Relaxed surfaces of In3Hf12Bi3Cs (R-3m)

Miller indices refer to the conventional cell with roughly a = 6.2 Å, c = 84.4 Å. A slab's termination, or an adsorbate's site, needn't be the most stable one. Unless it was free, the lattice is the bulk crystal's, which may come from another functional.

A (0001) slab (6 Bi, 2 Cs, 24 Hf and 6 In atoms), relaxed in r2SCAN+rVV10:
38
Lattice="6.2211 0 0 -3.1106 5.3876 0 0 0 41.9408" pbc="T T F"
Cs 0 0 8.196
Bi 3.111 1.796 9.602
Bi 0 3.592 9.57
Bi 0 0 12.001
Hf 3.111 0.013 12.054
Hf 1.567 2.687 12.054
Hf 4.654 2.687 12.054
Hf 0 1.804 14.643
In 3.111 1.796 14.582
Hf -1.549 4.486 14.643
Hf 1.549 4.486 14.643
In 0 0 17.144
Hf 3.111 0.004 17.174
Hf 1.559 2.692 17.174
Hf 4.662 2.692 17.174
Hf 1.555 0.898 19.702
Hf 4.666 0.898 19.702
In 0 3.592 19.703
Hf 3.111 3.592 19.702
Hf 0 1.795 22.239
In 3.111 1.796 22.237
Hf -1.556 4.49 22.239
Hf 1.556 4.49 22.239
In 0 0 24.797
Hf -1.552 2.696 24.767
Hf 1.552 2.696 24.767
Hf 0 5.383 24.767
Hf 1.562 0.902 27.298
Hf 4.659 0.902 27.298
Hf 3.111 3.584 27.298
In 0 3.592 27.359
Bi 0 0 29.94
Hf -1.544 2.7 29.886
Hf 1.544 2.7 29.886
Hf 0 5.374 29.886
Bi 0 3.592 32.339
Bi 3.111 1.796 32.371
Cs 0 0 33.745

A (02-27) slab (24 Bi, 8 Cs, 96 Hf and 24 In atoms), relaxed in r2SCAN+rVV10 with the first 66 atoms held:
152
Lattice="6.2211 0 0 3.1106 57.662 0 0 0 28.5045" pbc="T T F"
In 3.111 20.987 12.104
Hf 6.221 21.017 12.107
Hf 4.669 49.846 12.112
Hf 7.773 49.846 12.112
Bi 6.221 13.199 12.204
Hf 4.655 34.005 12.245
Hf 7.787 34.005 12.245
Bi 3.111 5.231 12.264
Hf 6.221 5.17 12.264
Hf 1.549 18.35 12.439
Hf 4.673 18.35 12.439
In 6.221 47.123 12.422
Hf 3.111 47.183 12.427
Cs 3.111 40.491 12.78
Cs 3.111 8.949 13.095
Hf 3.111 2.257 13.448
Hf 4.673 31.09 13.437
Hf 7.77 31.09 13.437
In 6.221 2.317 13.454
Hf 1.566 15.434 13.63
Hf 4.655 15.434 13.63
Bi 3.111 44.209 13.611
Hf 6.221 44.27 13.612
Bi 6.221 36.241 13.671
Hf 6.221 28.423 13.769
In 3.111 28.452 13.772
Hf 4.663 57.256 13.763
Hf 7.779 57.256 13.763
Bi 3.111 12.856 13.968
Hf 1.555 25.759 14.09
Hf 4.666 25.759 14.09
Hf 3.111 54.591 14.089
In 6.221 54.592 14.09
Hf 3.111 23.093 14.415
In 6.221 23.091 14.414
Hf 4.666 51.924 14.414
Hf 7.776 51.924 14.414
Bi 6.221 7.166 14.537
Hf 1.558 20.428 14.741
Hf 4.663 20.428 14.741
In 3.111 49.231 14.733
Hf 6.221 49.26 14.736
Bi 6.221 41.442 14.833
Hf 1.545 4.587 14.874
Hf 4.677 4.587 14.874
Hf 6.221 33.414 14.893
Bi 3.111 33.475 14.893
In 3.111 17.704 15.051
Hf 6.221 17.765 15.056
Hf 4.673 46.594 15.068
Hf 7.77 46.594 15.068
Cs 6.221 11.072 15.409
Cs 3.111 37.193 15.724
Hf 1.562 1.672 16.066
Hf 4.659 1.672 16.066
Hf 3.111 30.5 16.077
In 6.221 30.561 16.083
Bi 6.221 14.791 16.24
Hf 3.111 14.851 16.241
Bi 3.111 6.823 16.3
Hf 4.655 43.678 16.259
Hf 7.787 43.678 16.259
Hf 1.552 27.837 16.393
Hf 4.669 27.837 16.393
In 3.111 56.696 16.401
Hf 6.221 56.667 16.398
In 3.111 3.406 8.112
Bi 6.221 45.687 8.236
Hf 6.221 3.288 8.333
Hf 3.111 45.444 8.491
Hf 1.583 0.723 8.562
Hf 4.638 0.723 8.562
In 3.111 55.73 8.735
Hf 6.221 55.73 8.907
Hf 4.669 53.076 9.217
Hf 7.773 53.076 9.217
Bi 3.111 8.176 9.302
In 6.221 50.386 9.362
Bi 3.111 42.702 9.484
Hf 3.111 50.458 9.528
Hf 1.575 5.616 9.57
Hf 4.646 5.616 9.57
Hf 4.643 47.784 9.857
Hf 7.799 47.784 9.857
Cs 3.111 12.232 10.046
Cs 6.221 38.196 10.177
Bi 6.221 8.072 10.497
Hf 1.552 2.805 10.844
Hf 4.669 2.805 10.844
In 3.111 31.771 10.768
Bi 3.111 16.232 10.856
Hf 6.221 31.679 10.96
Hf 4.686 44.884 11.002
Hf 7.756 44.884 11.002
In 3.111 0.174 11.14
Hf 6.221 0.174 11.114
Hf 6.221 15.941 11.145
Hf 1.567 29.028 11.21
Hf 4.654 29.028 11.21
Bi 6.221 42.302 11.255
In 6.221 26.35 11.375
Hf 4.685 55.156 11.443
Hf 7.758 55.156 11.443
Hf 3.111 26.353 11.546
In 3.111 52.504 11.785
Hf 6.221 52.513 11.76
Hf 1.561 23.685 11.867
Hf 4.661 23.685 11.867
Bi 3.111 36.519 11.969
Bi 3.111 41.165 16.535
Hf 4.661 53.999 16.637
Hf 7.782 53.999 16.637
In 3.111 25.179 16.719
Hf 6.221 25.171 16.744
Hf 3.111 51.33 16.958
Hf 1.536 22.527 17.062
Hf 4.685 22.527 17.062
In 6.221 51.333 17.129
Bi 6.221 35.381 17.249
Hf 4.654 48.656 17.295
Hf 7.788 48.656 17.295
Hf 3.111 4.08 17.359
Hf 3.111 19.847 17.391
In 6.221 19.848 17.364
Hf 4.686 32.799 17.503
Hf 7.756 32.799 17.503
Hf 6.221 46.005 17.544
Bi 6.221 3.79 17.648
Hf 1.559 17.216 17.661
Hf 4.662 17.216 17.661
In 3.111 45.912 17.736
Bi 3.111 11.949 18.007
Cs 6.221 39.488 18.328
Cs 6.221 7.79 18.459
Hf 4.643 29.899 18.647
Hf 7.799 29.899 18.647
Hf 1.535 14.406 18.935
Hf 4.686 14.406 18.935
Hf 3.111 27.226 18.976
Bi 3.111 34.982 19.02
In 6.221 27.298 19.142
Bi 6.221 11.846 19.202
Hf 1.552 24.608 19.288
Hf 4.669 24.608 19.288
Hf 6.221 21.954 19.598
In 3.111 21.953 19.77
Hf 1.527 19.298 19.943
Hf 4.694 19.298 19.943
Hf 3.111 32.24 20.014
Hf 3.111 16.733 20.172
Bi 6.221 31.997 20.269
In 6.221 16.616 20.393

A (11-20) slab (24 Bi, 8 Cs, 96 Hf and 24 In atoms), relaxed in r2SCAN+rVV10:
152
Lattice="10.7753 0 0 3.5918 28.1375 0 0 0 28.8438" pbc="T T F"
Hf 9.846 1.231 8.416
Hf 8.096 3.661 8.369
Hf 6.124 6.094 8.368
Hf 8.243 22.044 8.368
Hf 6.271 24.477 8.369
Hf 4.521 26.907 8.416
Hf 7.704 8.53 8.625
Hf 6.663 19.608 8.625
Bi 6.64 11.225 9.244
Bi 7.727 16.913 9.244
Cs 10.338 12.646 9.387
Cs 4.029 15.492 9.387
Bi 10.593 8.697 9.625
Bi 3.774 19.441 9.625
In 7.102 1.173 9.686
In 10.794 3.822 9.68
In 3.453 6.256 9.728
In 10.914 21.882 9.728
In 3.573 24.315 9.68
In 7.265 26.965 9.686
Hf 1.8 1.287 9.801
Hf 5.335 3.729 9.809
Hf 8.865 6.179 9.837
Hf 5.092 8.73 9.794
Bi 3.496 11.356 9.838
Bi 10.871 16.781 9.838
Hf 9.275 19.407 9.794
Hf 5.502 21.958 9.837
Hf 9.032 24.409 9.809
Hf 12.567 26.851 9.801
Hf 2.557 8.885 11.238
Hf 11.81 19.253 11.238
Hf 9.872 1.241 11.318
Hf 4.483 1.272 11.348
Hf 2.646 3.769 11.332
Hf 8.007 3.754 11.325
Hf 0.815 6.296 11.298
Hf 6.261 6.317 11.287
Hf 8.106 21.82 11.287
Hf 13.552 21.842 11.298
Hf 6.36 24.384 11.325
Hf 11.721 24.368 11.332
Hf 4.495 26.897 11.318
Hf 9.884 26.865 11.348
Hf 7.959 8.975 11.417
Hf 6.408 19.163 11.417
Bi 1.631 11.473 12.624
Bi 12.736 16.665 12.624
Hf 3.472 6.314 12.848
Hf 10.72 8.919 12.848
Hf 3.648 19.218 12.848
Hf 10.895 21.823 12.848
Hf 7.135 1.243 12.881
In 1.775 1.258 12.862
In 5.343 3.838 12.868
Hf 10.747 3.812 12.869
In 8.908 6.391 12.88
Bi 5.284 8.928 12.864
Bi 8.99 11.378 12.851
Cs 5.411 12.753 12.888
Cs 8.956 15.385 12.888
Bi 5.377 16.759 12.851
Bi 9.083 19.209 12.864
In 5.459 21.747 12.88
Hf 3.62 24.326 12.869
In 9.024 24.299 12.868
Hf 7.232 26.895 12.881
In 12.592 26.88 12.862
Hf 4.469 1.282 14.409
Hf 9.857 1.282 14.435
Hf 2.647 3.784 14.402
Hf 8.035 3.784 14.442
Hf 0.835 6.346 14.393
Hf 2.641 8.943 14.407
Hf 8.028 8.943 14.436
Hf 6.339 19.194 14.436
Hf 11.726 19.194 14.407
Hf 13.532 21.792 14.393
Hf 6.332 24.354 14.442
Hf 11.72 24.354 14.402
Hf 4.51 26.856 14.435
Hf 9.898 26.856 14.409
Hf 6.222 6.346 14.451
Hf 8.145 21.792 14.451
Hf 1.748 1.243 15.962
In 7.162 1.258 15.982
Hf 5.36 3.812 15.975
In 10.73 3.838 15.976
Hf 8.86 6.314 15.996
In 3.521 6.391 15.964
Hf 5.332 8.919 15.995
Bi 10.672 8.928 15.98
Bi 3.603 11.378 15.993
Cs 10.799 12.753 15.956
Cs 3.569 15.385 15.956
Bi 10.764 16.759 15.993
Bi 3.695 19.209 15.98
Hf 9.035 19.218 15.995
In 10.846 21.747 15.964
Hf 5.507 21.823 15.996
In 3.637 24.299 15.976
Hf 9.007 24.326 15.975
In 7.205 26.88 15.982
Hf 12.619 26.895 15.962
Bi 7.019 11.473 16.22
Bi 7.348 16.665 16.22
Hf 2.572 8.975 17.427
Hf 11.795 19.163 17.427
Hf 4.484 1.241 17.526
Hf 9.871 1.272 17.495
Hf 2.619 3.754 17.519
Hf 8.033 3.769 17.512
Hf 6.202 6.296 17.546
Hf 8.165 21.842 17.546
Hf 6.334 24.368 17.512
Hf 11.748 24.384 17.519
Hf 4.496 26.865 17.495
Hf 9.883 26.897 17.526
Hf 0.874 6.317 17.557
Hf 7.945 8.885 17.605
Hf 6.422 19.253 17.605
Hf 13.493 21.82 17.557
Hf 7.187 1.287 19.043
Hf 10.723 3.729 19.035
Hf 3.478 6.179 19.007
Bi 8.884 11.356 19.005
Bi 5.483 16.781 19.005
Hf 10.889 21.958 19.007
Hf 3.644 24.409 19.035
Hf 7.18 26.851 19.043
In 8.841 6.256 19.116
Hf 10.479 8.73 19.05
Hf 3.888 19.407 19.05
In 5.526 21.882 19.116
In 1.715 1.173 19.158
In 5.407 3.822 19.164
Bi 5.206 8.697 19.219
Bi 9.162 19.441 19.219
In 8.961 24.315 19.164
In 12.652 26.965 19.158
Cs 4.951 12.646 19.457
Cs 9.416 15.492 19.457
Bi 12.028 11.225 19.599
Bi 2.34 16.913 19.599
Hf 2.316 8.53 20.219
Hf 12.051 19.608 20.219
Hf 4.458 1.231 20.428
Hf 9.909 26.907 20.428
Hf 2.708 3.661 20.474
Hf 11.512 6.094 20.476
Hf 2.855 22.044 20.476
Hf 11.659 24.477 20.474

A (01-15) slab (18 Bi, 6 Cs, 72 Hf and 18 In atoms), relaxed in r2SCAN+rVV10 with the first 44 atoms held:
114
Lattice="6.2211 0 0 3.1106 29.5355 0 0 0 32.0997" pbc="T T F"
Bi 6.221 3.22 12.673
Bi 3.111 11.162 13.323
Hf 6.221 11.222 13.329
Hf 6.221 0.296 13.638
Bi 3.111 0.356 13.645
Bi 6.221 8.298 14.294
Hf 4.663 24.143 14.636
Hf 7.779 24.143 14.636
Hf 6.221 26.824 14.559
In 3.111 26.884 14.57
Hf 3.111 21.46 14.723
In 6.221 21.462 14.724
Cs 3.111 3.986 14.803
Hf 4.666 18.775 14.809
Hf 7.776 18.775 14.809
In 3.111 16.064 14.887
Hf 6.221 16.093 14.893
Hf 1.549 13.407 14.986
Hf 4.673 13.407 14.986
Hf 1.566 10.398 15.913
Hf 4.655 10.398 15.913
Bi 3.111 7.799 16.02
Bi 6.221 2.081 16.08
Hf 4.655 29.018 16.187
Hf 7.787 29.018 16.187
Hf 4.673 26.008 17.114
Hf 7.77 26.008 17.114
Hf 6.221 23.323 17.207
In 3.111 23.351 17.213
Cs 6.221 5.894 17.297
Hf 4.666 20.641 17.29
Hf 7.776 20.641 17.29
Hf 3.111 17.956 17.376
In 6.221 17.954 17.375
In 3.111 12.532 17.53
Hf 6.221 12.592 17.541
Hf 4.663 15.273 17.464
Hf 7.779 15.273 17.464
Bi 3.111 1.582 17.806
Bi 6.221 9.524 18.455
Hf 3.111 9.584 18.461
Hf 6.221 28.193 18.771
Bi 3.111 28.254 18.777
Bi 3.111 6.66 19.426
Bi 6.221 13.14 8.106
Hf 3.111 12.918 8.334
Bi 3.111 10.079 9.052
Cs 6.221 5.441 9.358
In 6.221 28.527 9.39
In 3.111 23.112 9.484
In 6.221 17.723 9.647
Hf 4.69 25.78 9.564
Hf 7.753 25.78 9.564
Hf 3.111 28.387 9.624
Hf 4.671 20.426 9.741
Hf 7.771 20.426 9.741
Hf 6.221 23.095 9.657
Hf 3.111 17.787 9.769
Hf 4.639 15.089 9.902
Hf 7.803 15.089 9.902
Bi 6.221 9.504 10.758
Hf 1.538 12.093 10.794
Hf 4.683 12.093 10.794
Bi 3.111 3.613 11.013
Hf 1.579 1.061 11.063
Hf 4.642 1.061 11.063
Hf 3.111 24.976 12.046
Hf 4.681 27.606 12.033
Hf 7.761 27.606 12.033
Cs 3.111 7.581 12.13
In 6.221 24.964 12.071
In 3.111 19.606 12.227
Hf 6.221 19.612 12.24
Hf 4.686 22.272 12.153
Hf 7.756 22.272 12.153
Hf 4.636 16.932 12.321
Hf 7.806 16.932 12.321
Hf 3.111 14.239 12.43
In 6.221 14.208 12.406
Hf 3.111 25.176 19.67
In 6.221 25.207 19.694
Hf 4.636 22.484 19.779
Hf 7.806 22.484 19.779
Hf 4.686 17.144 19.947
Hf 7.756 17.144 19.947
In 3.111 19.809 19.873
Hf 6.221 19.804 19.86
Cs 6.221 2.299 19.97
In 6.221 14.452 20.029
Hf 1.54 11.809 20.067
Hf 4.681 11.809 20.067
Hf 3.111 14.44 20.053
Hf 1.532 8.819 21.036
Hf 4.689 8.819 21.036
Bi 6.221 6.267 21.086
Bi 3.111 0.376 21.342
Hf 4.683 27.323 21.306
Hf 7.759 27.323 21.306
Hf 4.639 24.327 22.198
Hf 7.803 24.327 22.198
Hf 3.111 21.629 22.331
Hf 6.221 16.321 22.443
Hf 4.671 18.989 22.359
Hf 7.771 18.989 22.359
Hf 3.111 11.029 22.476
Hf 1.531 13.636 22.536
Hf 4.69 13.636 22.536
In 6.221 21.693 22.452
In 3.111 16.304 22.616
Cs 3.111 4.439 22.742
In 6.221 10.889 22.71
Bi 3.111 29.336 23.048
Hf 3.111 26.498 23.766
Bi 6.221 26.276 23.994

A (02-21) slab (24 Bi, 8 Cs, 96 Hf and 24 In atoms), relaxed in r2SCAN+rVV10 with the first 86 atoms held:
152
Lattice="6.2211 0 0 -3.1106 56.3036 0 0 0 31.2298" pbc="T T F"
Hf 1.555 1.065 12.514
Hf 4.666 1.065 12.514
Hf 0 29.216 12.514
In 3.111 29.218 12.514
Bi 3.111 39.35 12.837
Bi 3.111 44.676 13.007
Hf 1.556 26.658 13.331
Hf 4.665 26.658 13.331
Hf 0 54.809 13.331
In 3.111 54.807 13.331
Hf 3.111 6.093 13.581
In 0 6.154 13.575
Hf -1.562 34.245 13.569
Hf 1.562 34.245 13.569
Bi 0 11.119 13.733
Cs 0 15.12 13.861
Bi 0 18.928 13.983
Hf 3.111 18.988 13.972
Hf -1.545 47.139 13.991
Hf 1.545 47.139 13.991
In 0 24.072 14.147
Hf 3.111 24.101 14.144
Hf -1.552 52.252 14.149
Hf 1.552 52.252 14.149
Hf 1.552 3.536 14.388
Hf 4.669 3.536 14.388
In 0 31.717 14.391
Hf 3.111 31.687 14.393
Hf 1.545 8.649 14.547
Hf 4.677 8.649 14.547
Hf 3.111 36.8 14.565
Bi 0 36.86 14.555
Cs 0 40.668 14.676
Bi 0 44.669 14.804
Hf 1.562 21.543 14.968
Hf 4.659 21.543 14.968
In 0 49.634 14.962
Hf 3.111 49.695 14.957
Hf 0 0.979 15.206
In 3.111 0.981 15.207
Hf -1.556 29.13 15.207
Hf 1.556 29.13 15.207
Bi 3.111 11.112 15.53
Bi 3.111 16.439 15.7
Hf 0 26.572 16.024
In 3.111 26.57 16.023
Hf -1.555 54.724 16.023
Hf 1.555 54.724 16.023
Hf 1.562 6.008 16.262
Hf 4.659 6.008 16.262
Hf 0 34.159 16.273
In 3.111 34.22 16.267
Bi 3.111 39.185 16.426
Cs 3.111 43.186 16.553
Hf 1.545 18.901 16.683
Hf 4.677 18.901 16.683
Bi 3.111 46.994 16.675
Hf 0 47.054 16.664
Hf 1.552 24.015 16.842
Hf 4.669 24.015 16.842
In 3.111 52.137 16.839
Hf 0 52.167 16.837
Hf 3.111 3.45 17.086
In 0 3.479 17.083
Hf -1.558 31.602 17.08
Hf 1.558 31.602 17.08
Bi 0 8.622 17.247
Hf -1.566 36.715 17.239
Hf 1.566 36.715 17.239
Hf 3.111 8.563 17.258
Cs 0 12.43 17.369
Bi 0 16.431 17.496
Hf 3.111 21.457 17.649
In 0 21.397 17.655
Hf -1.549 49.609 17.661
Hf 1.549 49.609 17.661
Hf 1.556 0.893 17.899
Hf 4.665 0.893 17.899
In 0 29.047 17.899
Hf 3.111 29.045 17.898
Bi 0 39.178 18.222
Bi 0 44.504 18.392
Hf 1.555 26.486 18.715
Hf 4.666 26.486 18.715
In 0 54.636 18.716
Hf 3.111 54.638 18.716
In 3.111 6.152 8.106
Hf 0 6.074 8.33
Bi 3.111 11.027 8.294
Hf 1.585 3.627 9.063
Hf 4.636 3.627 9.063
Hf 1.574 8.594 9.103
Hf 4.647 8.594 9.103
Bi 0 11.179 9.48
In 0 1.074 9.741
Hf 3.111 1.108 9.929
Hf -1.552 54.877 10.719
Hf 1.552 54.877 10.719
In 0 34.389 10.805
Hf 1.54 6.125 10.907
Hf 4.682 6.125 10.907
Hf 3.111 34.331 11.025
Cs 0 43.371 11.044
Bi 0 47.427 11.121
Bi 0 39.304 11.221
In 0 52.259 11.36
Hf 3.111 47.179 11.453
Hf 3.111 52.357 11.508
Hf 0 3.614 11.674
In 3.111 3.615 11.702
Bi 3.111 8.714 11.823
Cs 3.111 12.446 11.815
Hf -1.54 31.8 11.766
Hf 1.54 31.8 11.766
Hf 0 8.76 11.856
Hf -1.525 36.839 11.87
Hf 1.525 36.839 11.87
Hf -1.585 49.782 12.323
Hf 1.585 49.782 12.323
Hf -1.526 34.072 18.907
Hf 1.526 34.072 18.907
Cs 3.111 15.104 19.415
Hf 0 18.791 19.374
Bi 3.111 18.837 19.406
Hf -1.586 47.015 19.36
Hf 1.586 47.015 19.36
In 3.111 23.935 19.528
Hf -1.571 52.054 19.464
Hf 1.571 52.054 19.464
Hf 0 23.937 19.556
Hf 0 31.497 19.722
Hf 0 36.675 19.777
In 3.111 31.595 19.869
Bi 3.111 44.55 20.009
Bi 3.111 36.427 20.109
Cs 3.111 40.483 20.185
Hf 0 49.523 20.205
Hf 1.54 21.425 20.323
Hf 4.682 21.425 20.323
In 3.111 49.465 20.425
Hf -1.558 28.977 20.51
Hf 1.558 28.977 20.51
Hf 3.111 26.442 21.301
In 0 26.477 21.489
Bi 0 16.371 21.749
Hf 1.574 18.957 22.127
Hf 4.647 18.957 22.127
Hf 1.585 23.923 22.167
Hf 4.636 23.923 22.167
Bi 3.111 16.523 22.936
Hf 0 21.476 22.899
In 3.111 21.398 23.123

A (10-11) slab (12 Bi, 4 Cs, 48 Hf and 12 In atoms), relaxed in r2SCAN+rVV10 with the first 38 atoms held:
76
Lattice="6.2211 0 0 -3.1106 28.1947 0 0 0 30.3721" pbc="T T F"
Hf 0 24.407 12.736
In 3.111 24.378 12.741
Bi 3.111 19.242 13.069
Hf 0 19.301 13.053
Hf 1.556 1.32 13.313
Hf 4.665 1.32 13.313
Cs 3.111 15.44 13.312
Bi 3.111 11.446 13.567
Hf -1.549 21.939 13.801
Hf 1.549 21.939 13.801
Hf 0 6.428 13.895
In 3.111 6.488 13.883
In 0 27.044 14.371
Hf 3.111 27.046 14.371
Hf 1.566 9.064 14.612
Hf 4.655 9.064 14.612
Hf 1.558 3.959 14.943
Hf 4.663 3.959 14.943
Bi 0 16.928 15.016
Bi 0 11.61 15.356
Hf -1.558 24.579 15.43
Hf 1.558 24.579 15.43
Hf -1.566 19.474 15.76
Hf 1.566 19.474 15.76
In 0 1.494 16.001
Hf 3.111 1.492 16.001
Hf 0 22.11 16.477
In 3.111 22.05 16.489
Hf 1.549 6.599 16.571
Hf 4.673 6.599 16.571
Bi 3.111 17.092 16.805
Cs 3.111 13.098 17.06
Hf -1.556 27.218 17.059
Hf 1.556 27.218 17.059
Hf 0 9.237 17.319
Bi 3.111 9.296 17.303
Hf 0 4.131 17.636
In 3.111 4.16 17.631
Bi 0 10.835 8.163
In 0 5.965 8.438
Hf 3.111 5.91 8.671
Hf 1.536 8.488 9.196
Hf 4.685 8.488 9.196
Bi 3.111 11.098 9.321
Hf 1.524 3.547 9.632
Hf 4.697 3.547 9.632
In 3.111 1.072 10.545
Hf 0 1.119 10.734
Hf 1.571 6.206 11.231
Hf 4.651 6.206 11.231
Cs 0 12.587 11.53
Hf -1.553 26.878 11.764
Hf 1.553 26.878 11.764
Bi 0 8.872 11.895
Hf 3.111 8.92 11.922
Hf 3.111 3.781 12.235
In 0 3.782 12.261
In 0 24.756 18.111
Hf 3.111 24.757 18.137
Hf 3.111 19.618 18.45
Bi 0 19.666 18.478
Hf 1.553 1.66 18.608
Hf 4.668 1.66 18.608
Cs 0 15.95 18.842
Hf -1.571 22.332 19.141
Hf 1.571 22.332 19.141
Hf 0 27.419 19.638
In 3.111 27.466 19.827
Hf -1.524 24.991 20.74
Hf 1.524 24.991 20.74
Bi 3.111 17.44 21.051
Hf -1.536 20.049 21.176
Hf 1.536 20.049 21.176
Hf 3.111 22.628 21.701
In 0 22.573 21.934
Bi 0 17.703 22.209

A (01-18) slab (18 Bi, 6 Cs, 72 Hf and 18 In atoms), relaxed in r2SCAN+rVV10 with the first 76 atoms held:
114
Lattice="6.2211 0 0 0 31.5932 0 0 0 34.1355" pbc="T T F"
In 0 4.672 12.564
Hf 3.111 4.729 12.585
Hf 1.552 7.387 12.944
Hf 4.669 7.387 12.944
Hf 0 1.612 13.004
Bi 3.111 1.553 12.988
Hf 0 10.049 13.294
In 3.111 10.047 13.292
Cs 3.111 25.825 13.283
Bi 0 30.163 13.481
Hf 1.556 12.712 13.645
Hf 4.665 12.712 13.645
Hf 1.545 21.157 13.917
Hf 4.677 21.157 13.917
In 0 15.399 14.009
Hf 3.111 15.372 13.999
Bi 0 23.739 14.234
Hf 1.562 18.037 14.343
Hf 4.659 18.037 14.343
Hf 1.549 3.499 14.994
Hf 4.673 3.499 14.994
Bi 3.111 29.39 15.103
In 3.111 6.137 15.329
Hf 0 6.164 15.339
Hf 1.566 0.379 15.42
Hf 4.655 0.379 15.42
Hf 1.555 8.824 15.692
Hf 4.666 8.824 15.692
Bi 3.111 22.966 15.856
In 0 11.489 16.045
Hf 3.111 11.487 16.043
Cs 0 27.304 16.054
Hf 3.111 19.924 16.333
Bi 0 19.982 16.349
Hf 1.558 14.149 16.393
Hf 4.663 14.149 16.393
Hf 0 16.807 16.752
In 3.111 16.864 16.773
In 3.111 2.222 17.362
Hf 0 2.279 17.383
Hf 1.558 4.937 17.742
Hf 4.663 4.937 17.742
Bi 0 30.697 17.787
Hf 3.111 30.755 17.803
In 0 7.597 18.091
Hf 3.111 7.599 18.092
Cs 0 23.375 18.081
Bi 3.111 27.713 18.28
Hf 1.555 10.262 18.443
Hf 4.666 10.262 18.443
Hf 1.566 18.707 18.715
Hf 4.655 18.707 18.715
Hf 0 12.922 18.797
In 3.111 12.949 18.807
Bi 3.111 21.289 19.032
Hf 1.549 15.587 19.141
Hf 4.673 15.587 19.141
Hf 1.562 1.049 19.793
Hf 4.659 1.049 19.793
Bi 0 26.94 19.902
In 0 3.687 20.127
Hf 3.111 3.714 20.137
Hf 1.545 29.522 20.218
Hf 4.677 29.522 20.218
Hf 1.556 6.374 20.491
Hf 4.665 6.374 20.491
Bi 0 20.516 20.654
Hf 0 9.037 20.842
In 3.111 9.039 20.843
Cs 3.111 24.854 20.853
Hf 0 17.474 21.131
Bi 3.111 17.532 21.147
Hf 1.552 11.699 21.191
Hf 4.669 11.699 21.191
In 0 14.414 21.571
Hf 3.111 14.356 21.551
Bi 0 4.39 8.139
Hf 3.111 4.16 8.326
Bi 3.111 1.256 8.558
Bi 0 0.386 10.154
Hf 1.575 5.99 10.249
Hf 4.646 5.99 10.249
In 0 8.63 10.429
Hf 1.536 2.91 10.635
Hf 4.685 2.91 10.635
Hf 3.111 8.665 10.572
Hf 1.553 11.274 10.974
Hf 4.668 11.274 10.974
In 3.111 13.973 11.149
Cs 3.111 29.947 11.106
Hf 0 13.934 11.322
Hf 1.546 16.594 11.667
Hf 4.676 16.594 11.667
In 0 19.364 11.93
Hf 3.111 19.227 12.075
Hf 3.111 31.452 22.06
In 0 31.315 22.205
Hf 1.546 2.492 22.468
Hf 4.676 2.492 22.468
Hf 0 5.152 22.813
In 3.111 5.113 22.986
Cs 3.111 20.732 23.03
Hf 1.553 7.812 23.161
Hf 4.668 7.812 23.161
Hf 1.536 16.176 23.501
Hf 4.685 16.176 23.501
Hf 3.111 10.421 23.563
In 0 10.455 23.706
Hf 1.575 13.095 23.886
Hf 4.646 13.095 23.886
Bi 0 18.7 23.981
Bi 3.111 17.829 25.577
Hf 3.111 14.926 25.809
Bi 0 14.696 25.996

A (10-11) slab (12 Bi, 4 Cs, 48 Hf and 12 In atoms), relaxed in r2SCAN+rVV10:
76
Lattice="6.2211 0 0 -3.1106 28.1947 0 0 0 26.6568" pbc="T T F"
In 0 23.98 8.226
Bi 0 19.157 8.266
Hf 3.111 24.077 8.301
Hf 3.111 18.925 8.601
Cs 0 15.047 8.66
Hf 1.59 1.054 8.939
Hf 4.631 1.054 8.939
Bi 0 10.937 9.117
Hf -1.628 21.599 9.196
Hf 1.628 21.599 9.196
In 0 6.052 9.323
Hf 3.111 6.036 9.467
In 3.111 26.779 9.663
Hf 0 26.787 9.76
Hf 1.545 8.553 10.094
Hf 4.676 8.553 10.094
Bi 3.111 11.172 10.29
Bi 3.111 16.631 10.349
Hf 1.572 3.6 10.467
Hf 4.649 3.6 10.467
Hf -1.591 24.328 10.836
Hf 1.591 24.328 10.836
Hf -1.539 19.177 11.159
Hf 1.539 19.177 11.159
In 3.111 1.147 11.512
Hf 0 1.151 11.482
In 0 21.749 11.852
Hf 3.111 21.814 11.864
Hf 1.584 6.238 12.116
Hf 4.637 6.238 12.116
Bi 0 16.793 12.198
Hf -1.551 26.873 12.466
Hf 1.551 26.873 12.466
Cs 0 12.686 12.562
Bi 0 8.876 12.8
Hf 3.111 8.912 12.824
In 0 3.795 13.107
Hf 3.111 3.79 13.13
Hf 0 24.404 13.527
In 3.111 24.4 13.55
Hf 0 19.283 13.832
Bi 3.111 19.319 13.857
Cs 3.111 15.509 14.095
Hf 1.56 1.322 14.19
Hf 4.662 1.322 14.19
Bi 3.111 11.401 14.459
Hf -1.527 21.957 14.54
Hf 1.527 21.957 14.54
Hf 0 6.38 14.793
In 3.111 6.446 14.805
In 0 27.048 15.144
Hf 3.111 27.043 15.174
Hf 1.572 9.017 15.497
Hf 4.649 9.017 15.497
Hf 1.52 3.867 15.821
Hf 4.701 3.867 15.821
Hf -1.538 24.595 16.19
Hf 1.538 24.595 16.19
Bi 0 11.564 16.308
Bi 0 17.022 16.366
Hf -1.565 19.642 16.563
Hf 1.565 19.642 16.563
Hf 3.111 1.408 16.897
In 0 1.415 16.994
Hf 0 22.159 17.19
In 3.111 22.143 17.334
Hf 1.482 6.595 17.46
Hf 4.739 6.595 17.46
Bi 3.111 17.258 17.54
Hf -1.521 27.14 17.717
Hf 1.521 27.14 17.717
Cs 3.111 13.148 17.997
Hf 0 9.27 18.056
Hf 0 4.118 18.356
In 3.111 4.215 18.431
Bi 3.111 9.037 18.391
